Relaxed surfaces of TiRhSn (F-43m)

Miller indices refer to the conventional cell with roughly a = 6.2 Å. A slab's termination, or an adsorbate's site, needn't be the most stable one. Unless it was free, the lattice is the bulk crystal's, which may come from another functional.

A (111) slab (3 Rh, 3 Sn and 3 Ti atoms, net moment 2.6 μB), relaxed in r2SCAN with the first 5 atoms held:
9
Lattice="4.3442 0 0 -2.1721 3.7622 0 0 0 23.5676" pbc="T T F"
Sn 0 2.508 6.232
Rh 2.172 1.254 7.011
Ti 0 0 7.889
Sn 2.172 1.254 9.647
Rh 0 0 10.534
Ti 0 2.508 11.421
Sn 0 0 13.183
Rh 0 2.508 14.087
Ti 2.172 1.254 14.71

A (111) slab with F added as an adsorbate (1 F, 9 Rh, 9 Sn and 9 Ti atoms, net moment 6 μB), relaxed in r2SCAN with the first 15 atoms held:
28
Lattice="0 7.5244 0 -6.5163 3.7622 0 0 0 23.5676" pbc="T T F"
Sn -4.344 2.508 6.232
Sn 0 2.508 6.232
Sn -2.172 6.27 6.232
Rh -2.172 1.254 7.011
Rh -4.344 5.016 7.011
Rh 0 5.016 7.011
Ti 0 0 7.889
Ti -2.172 3.762 7.889
Ti -4.344 7.524 7.889
Sn -2.172 1.254 9.647
Sn -4.344 5.016 9.647
Sn 0 5.016 9.647
Rh 0 0 10.534
Rh -2.172 3.762 10.534
Rh -4.344 7.524 10.534
Ti -0.014 2.516 11.429
Ti -2.158 6.279 11.428
Ti -4.344 10.016 11.429
Sn -6.477 3.785 13.187
Sn -2.212 3.785 13.187
Sn -4.344 7.479 13.187
Rh -0.031 2.526 14.014
Rh -2.141 6.288 14.014
Rh -4.344 9.997 14.014
Ti -2.172 1.254 14.634
Ti 0 5.016 14.634
Ti -4.345 5.016 14.834
F -4.344 5.016 16.612
